Relaxed structures: Mg3Pt on amorphous Al2O3

The learned potential PET-MAD made the oxide and the electrode by melting and quenching. DFT then relaxed the atoms toward forces of 0.1 eV/Å.

A periodic stack of oxide and electrode (Al58Mg43O87Pt14), relaxed in r2SCAN:
202
Lattice="10.5 0 0 0 10.5 0 0 0 28.0266" pbc="T T T"
O 0.986 6.468 0.191
O 4.678 9.818 0.239
O 8.939 2.018 0.293
O 8.832 8.089 0.348
Al 1.696 2.682 0.372
Al 8.715 9.892 0.361
O 3.468 2.165 0.535
O 6.507 6.244 0.518
Al 4.788 0.983 0.585
O 9.193 5.605 0.581
O 0.353 3.731 0.986
O 2.055 9.131 1.111
Al 5.136 5.316 1.176
O 1.143 1.164 1.363
Al 7.735 7.145 1.371
Al 0.265 5.394 1.471
O 3.489 5.982 1.497
O 8.37 0.128 1.934
O 5.745 1.123 2.041
Al 8.826 1.853 2.06
O 6.922 8.531 2.161
O 7.697 3.139 2.541
O 5.487 4.267 2.503
Al 6.738 10.261 2.776
Al 2.105 9.2 2.856
O 1.011 5.862 2.985
O 7.726 6.372 2.968
Al 2.775 6.17 3.141
Al 0.977 0.983 3.161
Al 6.143 2.422 3.197
O 10.039 2.019 3.291
Al 7.874 4.682 3.413
O 0.443 9.702 3.408
O 2.702 0.247 3.496
Al 6.566 7.709 3.725
O 2.717 7.821 3.815
O 5.724 9.409 4.018
O 7.176 1.081 4.073
O 9.472 4.516 4.056
Al 5.091 4.671 4.193
O 3.291 4.921 4.283
O 5.264 6.523 4.272
O 4.997 2.855 4.514
Al 0.085 5.767 4.586
Al 10.327 2.967 4.832
O 6.858 4.507 4.846
O 1.206 1.694 4.965
Al 0.097 9.07 5.038
O 10.393 7.366 5.146
Al 2.491 0.532 5.257
O 7.131 7.762 5.462
Al 8.071 0.834 5.569
O 0.82 4.404 5.554
Al 5.315 9.958 5.638
Al 2.779 7.98 5.69
O 1.75 9.449 5.794
O 9.179 9.876 5.763
O 8.82 2.466 5.852
Al 2.52 4.756 5.921
O 4.121 0.762 5.96
Al 5.548 7.065 5.969
Al 4.703 2.471 6.223
O 4.446 8.474 6.154
Al 7.555 3.753 6.299
O 2.602 6.432 6.422
O 6.846 10.322 6.487
Al 7.924 8.838 6.627
O 3.337 3.452 6.764
O 6.202 2.91 7.042
O 8.304 4.918 7.372
O 5.734 6.148 7.382
O 7.885 7.932 8.102
Mg 9.968 4.271 8.271
Al 7.349 6.185 8.297
Mg 2.709 3.138 8.703
Mg 6.041 3.602 9.002
Mg 4.635 6.765 8.998
Mg 1.506 6.433 9.107
Mg 7.233 8.358 10.093
Mg 4.25 10.135 10.214
Pt 0.845 4.171 10.409
Pt 4.467 2.347 10.544
Mg 9.854 1.842 10.568
Pt 6.54 5.817 10.599
Pt 2.984 7.778 10.738
Mg 0.931 9.37 10.72
Mg 6.781 1.181 10.824
Mg 8.757 4.594 11.139
Mg 3.564 4.789 11.081
Mg 2.154 2.002 11.441
Mg 1.281 6.312 12.169
Pt 6.072 9.56 12.22
Mg 6.147 3.849 12.361
Mg 8.646 9.984 12.427
Mg 4.787 7.141 12.459
Pt 0.486 0.507 12.756
Pt 8.278 2.223 12.766
Mg 7.507 7.146 12.9
Mg 4.665 1.375 12.983
Mg 0.181 3.429 13.009
Mg 2.965 9.492 12.969
Mg 0.411 8.928 14.423
Mg 2.732 4.612 14.534
Mg 6.803 0.464 14.57
Mg 2.033 1.493 14.666
Pt 5.821 8.394 14.801
Mg 9.566 1.237 14.993
Mg 8.145 3.762 14.988
Mg 5.772 5.726 15.046
Pt 4.048 0.078 15.327
Pt 0.48 3.445 15.579
Mg 3.2 7.825 15.675
Mg 10.451 6 15.755
Mg 8.254 8.035 15.862
Mg 5.034 2.556 16.036
Pt 3.829 5.325 16.791
Pt 7.603 1.714 16.963
Pt 7.823 5.604 16.977
Pt 0.452 8.332 16.956
Mg 5.868 10.281 17.209
Mg 5.699 7.258 17.395
Mg 2.219 10.332 17.377
Mg 2.266 3.276 17.49
Mg 9.399 3.607 17.73
Mg 9.381 10.35 17.785
Mg 5.701 4.445 18.332
Mg 2.244 6.765 18.299
Mg 9.364 7.023 18.593
Mg 7.523 1.975 19.57
Mg 0.473 1.737 19.671
O 2.266 6.117 20.182
O 5.128 4.69 20.334
O 9.89 7.086 20.549
O 6.23 1.287 20.919
Al 3.706 5.501 21.017
O 7.708 3.466 21.171
Al 0.865 6.383 21.23
Al 6.613 4.859 21.257
O 7.138 6.5 21.306
Al 9.585 3.386 21.639
O 7.589 8.889 21.612
Al 8.617 7.454 21.679
Al 6.809 10.422 21.863
O 0.247 4.831 21.981
O 4.4 6.844 22.063
Al 5.983 7.779 22.117
Al 6.351 2.433 22.322
O 5.356 9.49 22.442
O 2.911 4.827 22.534
O 1.502 7.312 22.636
O 6.125 4.254 22.932
O 7.487 1.116 23.033
O 9.228 7.173 23.336
O 4.944 1.822 23.43
O 9.43 3.11 23.372
Al 1.328 4.447 23.363
Al 3.036 6.49 23.392
O 6.573 7.214 23.702
Al 4.484 10.059 23.811
O 2.901 0.399 24.08
Al 3.246 2.165 24.076
Al 5.97 5.572 24.106
Al 8.571 1.88 24.182
O 1.636 2.898 24.212
Al 0.338 7.176 24.165
O 1.505 5.831 24.514
O 3.579 8.504 24.515
O 4.337 5.992 24.68
O 0.6 8.934 24.745
Al 8.077 7.235 24.789
O 9.881 1.004 25.03
Al 2.203 9.563 25.017
O 8.178 9.062 25.239
O 5.508 10.48 25.203
Al 5.589 1.756 25.309
O 7.32 2.135 25.431
O 4.073 2.71 25.535
O 7.136 5.655 25.473
Al 0.47 2.411 25.564
Al 9.762 9.812 25.569
Al 4.462 7.423 25.693
O 9.664 6.966 25.784
Al 6.672 9.517 26.14
O 10.073 3.686 26.25
O 5.946 7.982 26.307
O 2.352 9.787 26.732
O 1.323 1.683 26.937
Al 6.7 5.188 27.096
O 3.407 7.271 27.119
Al 4.041 3.23 27.218
O 7.46 0.07 27.33
O 5.614 1.926 27.29
Al 7.443 1.998 27.258
O 10.169 9.958 27.333
O 7.597 3.797 27.522
O 2.504 4.17 27.507
O 5.019 4.666 27.527
Al 9.896 6.915 27.495
Al 9.373 3.763 27.818
Al 1.233 0.105 27.923
Al 2.612 5.876 27.869
Al 3.308 8.879 27.931

A periodic stack of oxide and electrode (Al58Mg43O87Pt14), relaxed in r2SCAN:
202
Lattice="10.5 0 0 0 10.5 0 0 0 27.2424" pbc="T T T"
O 9.816 0.685 0.01
O 2.197 1.389 0.288
O 7.075 2.258 0.257
O 6.729 7.314 0.555
Al 8.156 0.95 0.801
Al 2.01 7.577 0.933
O 2.048 9.405 0.854
Al 0.182 9.6 0.996
O 5.012 3.337 1.061
Al 6.796 3.945 1.11
O 3.948 7.588 1.08
O 0.115 2.875 1.171
Al 1.273 4.384 1.314
Al 2.251 0.448 1.746
O 0.275 7.943 1.729
O 2.002 6.053 1.874
O 10.209 5.042 2.082
O 6.346 5.339 2.262
Al 7.074 6.933 2.313
O 8.452 0.506 2.426
Al 9.536 3.46 2.395
O 0.647 0.192 2.498
Al 3.993 2.97 2.453
O 7.798 3.487 2.504
O 2.47 3.78 2.51
O 3.562 1.196 2.776
Al 10.378 6.624 2.805
Al 4.253 7.663 2.815
O 8.619 6.968 3.224
O 5.974 8.057 3.163
Al 9.781 0.758 3.5
Al 2.383 5.25 3.598
O 3.53 9.015 3.744
Al 6.642 4.254 3.79
O 9.87 2.528 3.858
O 4.92 3.559 3.88
O 3.892 6.272 3.886
Al 4.043 0.219 4.161
O 0.989 6.229 4.182
O 5.804 0.132 4.617
Al 6.219 8.902 4.736
O 6.659 5.803 4.839
O 7.29 2.995 5.015
O 2.332 3.875 5.02
Al 8.359 6.593 5.038
O 9.548 0.067 5.137
O 9.172 5.036 5.147
Al 9.045 3.354 5.234
Al 5.021 6.255 5.322
Al 4.007 3.571 5.512
O 7.681 8.364 5.462
Al 3.212 8.694 5.602
Al 6.41 1.582 5.652
O 3.109 10.488 5.661
O 4.955 8.031 5.772
Al 0.811 6.475 5.933
O 9.838 7.425 5.912
O 4.739 2.053 6.055
Al 9.221 9.039 6.08
O 2.234 7.485 6.313
O 4.357 5.059 6.365
O 10.11 2.595 6.485
Al 1.285 3.469 6.505
Al 9.316 0.995 6.758
O 7.543 1.156 6.916
O 1.173 5.141 7.022
Al 3.566 1.018 7.112
O 2.434 2.43 7.33
O 9.576 9.944 7.56
Mg 3.03 5.871 7.701
Mg 5.217 8.318 8.101
Mg 6.64 0.695 8.745
Pt 4.17 10.45 9.137
Mg 2.32 8.568 9.44
Mg 2.76 2.159 9.453
Mg 9.52 9.757 9.537
Mg 6.807 6.161 9.627
Pt 4.227 6.673 9.934
Mg 2.316 5.033 10.569
Mg 5.256 8.937 11.038
Pt 7.551 0.158 11.146
Mg 9.866 5.909 11.062
Mg 5.03 4.385 11.199
Mg 0.464 2.838 11.309
Pt 0.39 8.508 11.318
Mg 5.093 1.218 11.499
Mg 7.899 2.764 11.518
Mg 2.394 0.051 11.741
Mg 8.213 8.104 11.798
Pt 7.407 5.344 12.02
Pt 3.02 2.76 12.055
Mg 2.639 7.452 12.241
Mg 9.767 0.07 12.587
Pt 1.078 5.022 12.866
Mg 5.44 6.897 13.047
Pt 4.132 9.367 13.622
Mg 6.725 9.902 13.632
Mg 10.434 7.501 13.748
Mg 9.147 4.673 13.932
Mg 6.332 3.888 14.034
Mg 3.465 4.494 14.045
Mg 1.031 2.574 14.201
Pt 7.731 7.187 14.34
Mg 4.066 1.536 14.595
Mg 1.727 9.924 14.83
Mg 8.567 1.773 14.905
Mg 1.034 5.412 15.427
Mg 3.121 7.415 15.354
Mg 8.845 9.148 15.787
Mg 5.871 6.261 16.048
Pt 4.912 3.741 16.228
Mg 4.946 9.535 16.245
Pt 0.67 7.943 16.314
Pt 10.04 3.482 16.377
Mg 9.088 6.291 16.704
Mg 0.248 0.937 17.047
Mg 2.313 3.115 17.001
Mg 7.445 3.665 17.048
Pt 2.918 0.55 17.183
Pt 4.278 7.453 17.801
Mg 5.012 1.853 17.954
Mg 1.899 6.078 18.052
Mg 2.002 8.906 18.337
Mg 6.749 8.083 18.407
Mg 4.803 5.004 18.577
Mg 9.98 4.146 18.81
Al 3.167 0.446 19.739
O 4.7 1.724 20.006
O 7.64 8.316 20.157
O 2.021 9.619 20.201
O 7.482 0.699 20.282
O 10.045 3.189 20.52
O 4.671 4.351 20.497
O 9.91 0.462 20.62
O 2.293 1.826 20.673
Al 8.836 1.882 20.727
Al 8.536 9.706 20.814
O 4.659 9.869 20.846
Al 5.827 0.701 20.922
Al 3.716 2.929 20.983
Al 7.366 6.922 21.197
Al 0.666 9.873 21.199
Al 1.081 2.938 21.327
O 5.52 7.012 21.352
O 9.988 8.6 21.514
O 2.281 4.201 21.642
O 7.223 5.093 21.639
Al 5.44 5.285 21.701
Al 4.605 8.457 21.863
O 8.355 2.367 22.428
O 6.067 1.254 22.551
O 8.156 9.925 22.558
O 3.989 2.751 22.807
Al 8.143 4.106 22.814
O 7.943 7.281 22.825
O 1.041 10.273 22.93
O 0.66 2.555 23.04
O 3.173 8.387 22.989
Al 3.178 4.282 23.147
Al 9.217 8.508 23.15
O 4.71 5.208 23.344
Al 7.682 0.906 23.429
O 5.55 8.772 23.383
O 9.564 4.731 23.672
Al 1.684 8.865 23.791
Al 0.38 1.067 23.934
Al 5.054 1.783 23.923
O 0.225 7.933 24.106
Al 6.874 7.895 24.102
Al 0.469 3.865 24.216
O 7.241 4.193 24.37
O 2.041 4.729 24.424
Al 4.123 9.216 24.411
O 3.959 0.51 24.478
O 9.268 0.646 24.52
O 6.542 0.912 24.88
Al 5.605 4.894 24.926
O 8.236 8.708 24.867
O 6.488 6.575 25.245
O 1.364 1.377 25.33
O 5.014 3.159 25.323
O 2.498 9.3 25.302
Al 8.72 4.446 25.441
O 10.096 3.314 25.694
Al 0.066 7.391 25.803
O 5.145 8.776 25.902
Al 8.973 10.016 25.922
Al 2.844 0.528 25.999
O 9.289 6.182 25.962
Al 2.56 5.345 26.065
O 4.3 5.802 26.112
Al 5.998 10.328 26.182
O 1.618 6.833 26.507
Al 7.681 6.503 26.58
O 10.133 8.852 26.655
O 4.656 0.745 26.912
Al 0.629 2.182 26.854
Al 5.365 2.346 26.873
O 7.516 4.757 26.922
Al 5.041 7.291 26.924
O 1.874 4.059 26.963
O 7.515 10.13 27.029

A periodic stack of oxide and electrode (Al58Mg43O87Pt14), relaxed in r2SCAN:
202
Lattice="10.5 0 0 0 10.5 0 0 0 27.7553" pbc="T T T"
O 8.448 8.263 0.135
O 0.43 0.472 0.168
O 5.874 0.176 0.444
O 8.115 1.805 0.4
O 5.807 7.39 0.391
Al 6.621 8.95 0.454
Al 6.665 5.911 0.663
Al 9.532 7.013 0.813
Al 9.615 1.249 1.04
Al 1.865 1.199 1.271
Al 3.699 6.021 1.264
Al 1.853 8.549 1.419
O 5.301 5.104 1.588
O 8.182 6.162 1.674
O 0.553 7.331 1.743
Al 6.978 0.888 1.829
O 3.388 7.72 1.964
O 0.36 2.022 2.062
O 2.506 5.057 2.183
O 6.843 9.489 2.232
O 2.042 10.12 2.201
O 6.133 2.292 2.429
O 8.745 0.747 2.546
O 2.818 1.966 2.576
Al 5.71 3.877 2.921
Al 1.254 5.967 3.116
Al 8.309 5.932 3.414
Al 10.035 1.411 3.547
Al 2.69 3.439 3.601
O 10.037 5.568 3.586
Al 3.612 8.203 3.673
Al 2.361 0.608 3.801
O 7.125 4.611 3.819
Al 6.791 8.965 3.903
O 4.328 4.089 4.095
O 2.052 7.303 4.125
O 7.964 7.548 4.147
O 5.277 7.905 4.284
O 0.563 0.197 4.425
O 1.566 4.591 4.433
O 3.394 9.796 4.534
O 9.772 2.767 4.609
O 2.503 2.04 4.905
O 6.908 10.362 4.949
Al 10.386 4.465 5.053
Al 7.279 4.357 5.63
O 8.712 5.461 5.733
Al 4.206 4.774 5.762
Al 8.468 7.287 5.844
Al 2.026 7.108 5.896
O 3.694 6.489 5.989
Al 5.354 7.242 6.009
Al 0.192 9.821 5.976
Al 6.597 1.143 6.11
O 5.859 5.306 6.139
O 5.117 2.034 6.162
O 7.733 2.684 6.224
Al 9.524 2.321 6.347
O 9.788 8.32 6.289
Al 3.415 2.114 6.387
O 1.797 8.834 6.437
Al 3.398 9.685 6.356
O 6.972 7.733 6.648
O 0.111 3.668 6.75
O 3.096 3.852 6.798
O 9.841 0.664 6.858
O 1.059 6.122 6.932
O 4.769 8.762 6.976
O 2.923 0.624 7.212
Al 1.506 4.469 7.606
O 6.762 0.299 7.711
Al 6.428 9.014 7.868
Mg 0.122 7.612 8.122
Mg 8.832 0.24 8.734
Mg 1.974 0.123 8.914
Mg 5.763 1.184 9.378
Mg 6.066 6.534 9.914
Pt 7.77 8.539 9.893
Mg 2.381 2.768 10.067
Pt 0.13 9.175 10.24
Mg 2.131 5.562 10.284
Mg 9.352 3.954 10.453
Mg 2.671 8.41 10.81
Pt 7.801 1.893 10.898
Pt 3.598 0.585 10.969
Mg 9.605 6.982 11.175
Mg 5.534 9.164 11.245
Mg 0.066 1.159 11.319
Mg 6.619 4.328 11.941
Pt 4.325 6.4 11.867
Pt 0.905 3.728 12.071
Mg 8.315 10.05 12.177
Mg 3.559 3.927 12.535
Mg 5.599 1.336 12.581
Mg 6.931 7.131 12.908
Mg 0.864 9.211 13.019
Pt 9.023 5.339 13.095
Mg 1.711 6.181 13.106
Mg 2.312 1.483 13.254
Mg 8.666 2.63 13.314
Mg 3.903 8.302 13.74
Pt 6.231 9.559 13.92
Pt 10.434 0.859 14.177
Mg 4.747 5.553 14.536
Mg 0.465 3.94 14.633
Mg 9.704 7.322 14.707
Pt 3.534 2.99 15.039
Mg 6.204 2.832 15.277
Pt 1.849 7.49 15.336
Mg 8.115 0.118 15.422
Mg 4.442 0.383 15.536
Mg 7.932 5.031 15.549
Pt 9.045 2.628 16.009
Mg 6.77 7.895 15.966
Mg 0.444 9.609 16.114
Mg 1.456 1.887 16.37
Mg 2.589 5.146 16.511
Mg 3.959 7.685 16.921
Pt 5.628 5.267 17.065
Mg 4.196 2.883 17.623
Mg 0.183 7.159 17.648
Pt 8.548 8.876 17.726
Mg 10.305 4.121 17.778
Mg 7.27 3.23 18.005
Mg 6.374 10.406 18.034
Mg 9.447 0.97 18.167
Mg 7.487 6.556 18.59
Mg 2.838 10.184 18.597
Mg 4.828 5.655 19.504
Al 8.512 9.585 20.207
O 9.601 0.632 20.265
Al 8.13 1.903 20.527
O 2.385 9.559 20.515
O 6.604 6.029 20.639
O 10.183 8.768 20.633
O 3.41 6.402 20.816
O 6.782 3.267 20.946
Al 0.676 10.252 21.018
O 7.245 0.349 21.054
O 1.332 1.642 21.097
O 4.678 1.195 21.24
Al 3.34 8.199 21.249
O 5.113 8.729 21.189
O 3.626 3.463 21.338
O 9.146 3.196 21.375
Al 3.003 1.71 21.564
Al 7.828 4.65 21.619
Al 6.373 7.487 21.618
O 7.906 8.348 21.604
Al 5.301 2.837 21.68
O 9.228 5.852 21.719
Al 9.513 7.608 21.72
Al 2.849 5.015 21.814
Al 5.712 10.343 21.78
Al 0.291 2.887 21.875
O 1.132 4.536 22.099
O 0.767 9.989 22.792
Al 10.459 5.58 23.011
O 0.201 7.335 23.04
O 2.982 7.959 22.984
O 2.921 1.228 23.271
O 7.318 4.867 23.272
O 5.848 7.263 23.306
O 5.291 2.798 23.442
O 3.568 5.27 23.405
O 0.271 2.295 23.535
O 5.466 10.396 23.546
Al 1.401 8.448 23.799
Al 1.32 0.741 23.956
Al 4.171 6.905 24
Al 4.426 1.395 24.251
Al 6.766 6.087 24.328
Al 4.558 4.126 24.435
O 10.184 4.918 24.598
O 1.815 9.737 24.987
Al 0.017 3.132 25.124
O 5.278 5.564 25.121
Al 5.408 9.507 25.135
O 3.623 2.87 25.221
O 8.113 6.722 25.334
O 1.774 7.006 25.251
O 4.268 8.132 25.364
O 1.042 1.518 25.646
O 4.55 0.428 25.759
O 9.858 9.245 25.754
O 8.976 3.33 26.005
Al 8.939 5.219 26.045
Al 8.412 8.395 26.093
O 6.819 9.149 26.1
Al 2.358 2.523 26.335
O 1.337 3.956 26.29
Al 2.876 7.828 26.392
Al 0.77 10.015 26.436
Al 1.327 5.726 26.459
O 5.887 2.635 26.75
Al 7.521 3.045 27.044
O 7.513 4.866 27.24
O 10.168 6.03 27.16
Al 4.904 1.309 27.263
O 2.843 6.286 27.418
O 1.937 8.892 27.44
O 3.072 1.669 27.698

A periodic stack of oxide and electrode (Al58Mg43O87Pt14), relaxed in r2SCAN:
202
Lattice="10.5 0 0 0 10.5 0 0 0 27.4661" pbc="T T T"
O 7.677 3.027 0.018
O 7.938 0.348 0.289
O 5.007 3.167 0.423
Al 7.409 6.832 0.508
Al 4.728 5.027 0.618
O 5.575 6.597 0.556
O 3.286 8.502 0.609
O 2.96 5.111 0.953
Al 5.138 8.354 1.013
Al 1.742 7.517 1.123
O 7.042 8.505 1.234
O 3.974 0.686 1.263
O 0.393 6.15 1.299
Al 2.373 10.17 1.336
Al 6.504 3.056 1.363
Al 0.251 2.057 1.458
O 1.206 3.415 1.866
Al 8.106 0.66 1.973
O 1.107 9.009 1.955
O 1.504 1 2.184
O 6.082 4.577 2.164
O 8.083 6.511 2.217
O 6.514 1.484 2.266
O 9.299 1.92 2.44
Al 1.829 5.029 2.401
O 8.945 9.738 2.52
O 4.998 9.269 2.584
Al 9.779 6.154 2.712
O 2.389 6.797 2.712
Al 4.996 0.581 2.828
Al 8.014 8.266 2.757
Al 2.233 2.412 3.16
O 2.983 4.051 3.45
Al 0.028 9.332 3.456
O 0.353 5.136 3.667
Al 6.291 5.572 3.682
O 5.061 6.868 3.748
O 9.628 7.676 3.687
O 3.774 1.542 3.768
Al 9.665 1.901 4.207
Al 3.31 7.108 4.155
Al 5.5 8.705 4.24
O 0.891 2.382 4.435
O 7.238 8.219 4.381
O 5.804 0.037 4.534
O 9.842 0.189 4.614
O 8.012 2.351 4.785
O 7.755 5.591 4.796
O 1.206 8.864 4.79
O 5.489 4.511 4.936
Al 3.717 4.417 5.01
O 3.846 8.603 5.029
O 2.622 5.847 5.297
Al 8.612 7.208 5.257
Al 0.844 5.224 5.358
Al 6.89 1.046 5.507
Al 4.109 1.671 5.558
Al 7.017 3.735 5.648
Al 2.547 9.487 5.827
O 5.729 2.235 6.004
O 3.116 3.102 6.003
O 10.272 6.462 5.976
O 2.664 0.708 6.11
Al 1.451 2.244 6.153
Al 9.43 0.004 6.343
Al 0.462 8.039 6.269
O 9.349 8.705 6.349
O 0.67 3.945 6.62
O 7.801 0.367 6.803
O 10.349 1.547 6.843
O 8.03 3.745 7.078
O 1.834 8.589 7.175
Al 9.643 3.176 7.649
Mg 1.227 4.869 8.48
Mg 7.322 0.189 8.748
Mg 2.888 7.981 8.664
Mg 7.339 4.105 8.95
Mg 4.177 3.942 9.368
Pt 5.184 9.216 9.431
Mg 3.46 0.65 9.697
Pt 5.749 1.968 9.843
Pt 9.825 3.928 10.011
Mg 5.226 6.617 10.021
Mg 0.098 1.398 10.146
Mg 7.623 8.088 10.214
Pt 2.699 5.952 10.287
Mg 0.088 6.475 10.787
Mg 8.014 2.314 11.24
Pt 8.777 10.227 11.19
Mg 1.78 3.632 11.277
Mg 3.517 8.431 11.408
Mg 6.095 10.318 11.806
Mg 0.705 9.616 11.965
Mg 7.249 5.397 12.058
Mg 5.286 2.886 12.179
Pt 5.942 7.694 12.457
Mg 3.763 5.806 12.79
Mg 3.028 1.079 12.941
Pt 0.538 1.736 12.854
Mg 9.758 4.072 12.902
Mg 8.658 8.209 12.99
Mg 8.441 0.842 13.688
Pt 7.34 3.425 13.865
Pt 5.372 0.981 14.153
Mg 4.029 9.008 14.217
Mg 1.887 3.698 14.266
Mg 5.815 6.427 14.73
Mg 1.458 7.319 14.674
Mg 4.806 3.512 14.912
Mg 0.661 10.485 14.905
Mg 6.814 9.255 15.107
Mg 8.469 5.528 15.153
Pt 3.411 5.617 15.56
Mg 9.767 2.739 15.659
Pt 0.457 5.147 15.931
Mg 6.933 1.857 16.149
Mg 3.756 0.78 16.166
Pt 8.901 0.203 16.277
Mg 9.585 8.148 16.486
Pt 2.131 9.257 16.713
Pt 7.092 7.178 17.02
Mg 4.454 7.862 17.024
Mg 2.381 3.87 17.263
Mg 5.491 5.115 17.39
Mg 1.545 6.891 17.742
Mg 9.264 5.489 17.842
Mg 7.245 9.641 18.035
Mg 0.135 0.066 18.2
Mg 3.419 10.038 18.812
Mg 7.356 6.877 19.608
O 9.02 5.447 19.777
O 10.458 0.222 20.305
Al 10.266 6.895 20.282
O 2.793 0.156 20.58
O 7.709 1.403 20.907
Al 8.854 4.217 20.968
O 8.766 7.715 20.994
O 1.114 8.049 21.014
Al 1.258 9.8 21.014
Al 9.384 1.258 21.214
O 10.094 2.962 21.172
O 7.138 4.002 21.288
O 4.79 2.58 21.431
O 0.745 5.637 21.445
Al 3.386 1.476 21.554
O 6.236 6.913 21.591
Al 6.526 2.38 21.662
O 2.449 2.975 21.875
Al 0.965 3.893 21.892
Al 1.944 6.898 22.155
Al 7.582 8.06 22.227
O 3.301 5.622 22.285
Al 3.986 3.941 22.431
O 3.443 8.07 22.449
O 8.895 5.086 22.526
Al 7.126 5.442 22.465
Al 4.7 6.761 22.673
O 1.443 10.149 22.781
O 7.061 9.502 22.935
O 9.328 0.775 22.986
O 5.521 4.908 23.019
O 3.89 0.612 23.094
Al 3.072 9.552 23.306
O 6.444 1.749 23.413
O 0.649 4.233 23.585
Al 10.15 5.767 23.594
O 7.722 6.89 23.585
Al 7.656 0.428 23.652
O 0.926 7.086 23.75
Al 0.248 0.315 23.921
Al 4.815 1.648 24.227
O 4.184 3.305 24.165
O 5.099 6.826 24.455
O 0.83 1.789 24.797
Al 5.009 4.9 24.828
Al 6.787 6.893 25.042
O 2.881 8.961 24.974
Al 0.098 3.494 25.052
O 0.161 9.625 25.147
O 9.562 5.463 25.238
Al 1.178 8.219 25.192
O 7.749 0.317 25.425
O 8.947 2.953 25.406
O 6.691 5.102 25.518
O 4.452 0.912 25.816
Al 8.153 4.374 26.211
O 4.019 4.929 26.273
O 7.512 7.834 26.328
Al 1.295 1.274 26.403
Al 3.717 9.64 26.407
O 0.855 4.398 26.462
Al 8.506 1.606 26.587
O 1.032 7.313 26.722
Al 7.17 9.575 26.759
O 2.528 2.49 26.921
Al 2.521 4.254 26.93
Al 10.376 5.9 26.907
O 5.386 9.305 26.928
O 2.188 10.437 27.028
O 10.295 1.586 27.299
Al 4.086 1.785 27.344
O 8.632 5.605 27.436
